Relaxed crystal structures

YNi2Ir3 (P6/mmm), relaxed in r2SCAN:
{"group": "P6/mmm", "cell": {"a": 5.186, "c": 4.018}, "sites": [["Y", "1a", 0, 0, 0], ["Ni", "2c", "1/3", "2/3", 0], ["Ir", "3g", 0.5, 0, 0.5]]}

KYNi4Ge4 (P4/mmm), relaxed in r2SCAN:
{"group": "P4/mmm", "cell": {"a": 4.053, "c": 10.529}, "sites": [["Y", "1a", 0, 0, 0], ["K", "1d", 0.5, 0.5, 0.5], ["Ni", "4i", 0, 0.5, 0.2301], ["Ge", "2h", 0.5, 0.5, 0.1202], ["Ge", "2g", 0, 0, 0.3404]]}

KYNi4As4 (P4/mmm), relaxed in r2SCAN:
{"group": "P4/mmm", "cell": {"a": 3.974, "c": 11.43}, "sites": [["Y", "1a", 0, 0, 0], ["K", "1d", 0.5, 0.5, 0.5], ["Ni", "4i", 0, 0.5, 0.2194], ["As", "2h", 0.5, 0.5, 0.1151], ["As", "2g", 0, 0, 0.3257]]}

CsYNi4As4 (P4/mmm), relaxed in r2SCAN:
{"group": "P4/mmm", "cell": {"a": 3.992, "c": 12.175}, "sites": [["Y", "1a", 0, 0, 0], ["Cs", "1d", 0.5, 0.5, 0.5], ["Ni", "4i", 0, 0.5, 0.2047], ["As", "2h", 0.5, 0.5, 0.108], ["As", "2g", 0, 0, 0.3034]]}

CsYNi4As4 (P4/nmm), relaxed in r2SCAN:
{"group": "P4/nmm", "origin": 2, "cell": {"a": 4.112, "c": 23.191}, "sites": [["As", "2a", 0.75, 0.25, 0], ["Ni", "2c", 0.25, 0.25, 0.0501], ["Y", "2c", 0.25, 0.25, 0.8988], ["As", "2c", 0.25, 0.25, 0.1497], ["Ni", "4f", 0.75, 0.25, 0.2001], ["As", "2c", 0.25, 0.25, 0.7515], ["Cs", "2c", 0.25, 0.25, 0.3498], ["As", "2c", 0.25, 0.25, 0.5461], ["Ni", "2b", 0.75, 0.25, 0.5]]}

RbYNi4As4 (P4/nmm), relaxed in r2SCAN:
{"group": "P4/nmm", "origin": 2, "cell": {"a": 4.108, "c": 22.298}, "sites": [["As", "2a", 0.75, 0.25, 0], ["Ni", "2c", 0.25, 0.25, 0.0522], ["Y", "2c", 0.25, 0.25, 0.8945], ["As", "2c", 0.25, 0.25, 0.1558], ["Ni", "4f", 0.75, 0.25, 0.2084], ["As", "2c", 0.25, 0.25, 0.7412], ["Rb", "2c", 0.25, 0.25, 0.3539], ["As", "2c", 0.25, 0.25, 0.5482], ["Ni", "2b", 0.75, 0.25, 0.5]]}

YNi4As2 (P42/mnm), relaxed in r2SCAN:
{"group": "P4_2/mnm", "cell": {"a": 7.218, "c": 3.729}, "sites": [["Y", "2b", 0, 0, 0.5], ["Ni", "8i", 0.0871, 0.3461, 0], ["As", "4g", 0.2188, 0.7812, 0]]}
